Relaxed structures: In0.1875Ga0.8125As/Al0.9375Ga0.0625P on GaAs(001)

Each layer is strained to the substrate's lattice, and an alloy is one quasirandom cell.

A superlattice of the two layers (Al23As24Ga21In4P24), relaxed in r2SCAN:
96
Lattice="7.9917 0 0 0 7.9917 0 0 0 33.2212" pbc="T T T"
Ga 3.996 0 0.711
Ga 0 3.996 0.747
Ga 3.996 3.996 0.708
In 0 0 0.758
As 2.117 0 2.242
As 5.875 0 2.242
As 2.025 3.996 2.159
As 5.967 3.996 2.159
Ga 2.057 2.015 3.613
Ga 5.935 2.015 3.613
Ga 2.057 5.977 3.613
Ga 5.935 5.977 3.613
As 0 1.999 4.912
As 0 5.993 4.912
As 3.996 2.01 5.128
As 3.996 5.981 5.128
In 0 0 6.546
In 0 3.996 6.547
Ga 3.996 0 6.566
Ga 3.996 3.996 6.56
As 2.087 0 8.09
As 5.904 0 8.09
As 2.101 3.996 8.068
As 5.89 3.996 8.068
Ga 2.052 2.012 9.489
Ga 5.94 2.012 9.489
Ga 2.052 5.98 9.489
Ga 5.94 5.98 9.489
As 0 2.085 10.82
As 0 5.907 10.82
As 3.996 1.996 10.982
As 3.996 5.996 10.982
Ga 0 3.996 12.339
In 0 0 12.353
Ga 3.996 0 12.406
Ga 3.996 3.996 12.397
As 1.986 3.996 13.797
As 6.006 3.996 13.797
As 2.076 0 13.89
As 5.916 0 13.89
Ga 2.006 2.019 15.257
Ga 5.985 2.019 15.257
Ga 2.006 5.973 15.258
Ga 5.985 5.973 15.258
As 0 2.002 16.667
As 3.996 2.02 16.689
As 0 5.99 16.668
As 3.996 5.972 16.69
Al 0 0 18.079
Al 3.996 0 18.079
Al 0 3.996 18.088
Al 3.996 3.996 18.116
P 1.996 0.001 19.402
P 5.995 0 19.402
P 1.99 3.995 19.419
P 6.002 3.996 19.418
Al 1.995 1.995 20.732
Al 5.997 1.995 20.731
Al 1.995 5.997 20.731
Al 5.997 5.997 20.731
P 3.997 1.997 22.047
P 0 5.996 22.05
P 3.996 5.995 22.045
P 7.991 1.996 22.052
Al 0 3.997 23.368
Al 3.996 3.997 23.366
Al 0 7.99 23.367
Al 3.996 7.99 23.365
P 1.997 0 24.681
P 5.995 0 24.678
P 1.998 3.996 24.686
P 5.994 3.995 24.682
Al 1.997 1.995 26.002
Al 5.995 1.995 26.003
Al 1.996 5.997 26.001
Ga 5.995 5.997 26.003
P 0 1.995 27.324
P 3.996 1.988 27.315
P 0.001 5.997 27.328
P 3.995 6.003 27.319
Al 3.997 3.995 28.611
Al 7.99 3.995 28.639
Al 3.998 0 28.651
Al 7.99 0 28.651
P 2.015 3.997 29.932
P 5.977 3.996 29.934
P 5.996 0 29.976
P 1.996 7.991 29.974
Al 2.009 2.017 31.27
Al 5.982 2.017 31.272
Al 2.009 5.974 31.271
Al 5.982 5.974 31.272
P 0.001 2.096 32.549
P 0 5.896 32.55
P 3.995 1.999 32.601
P 3.996 5.993 32.602
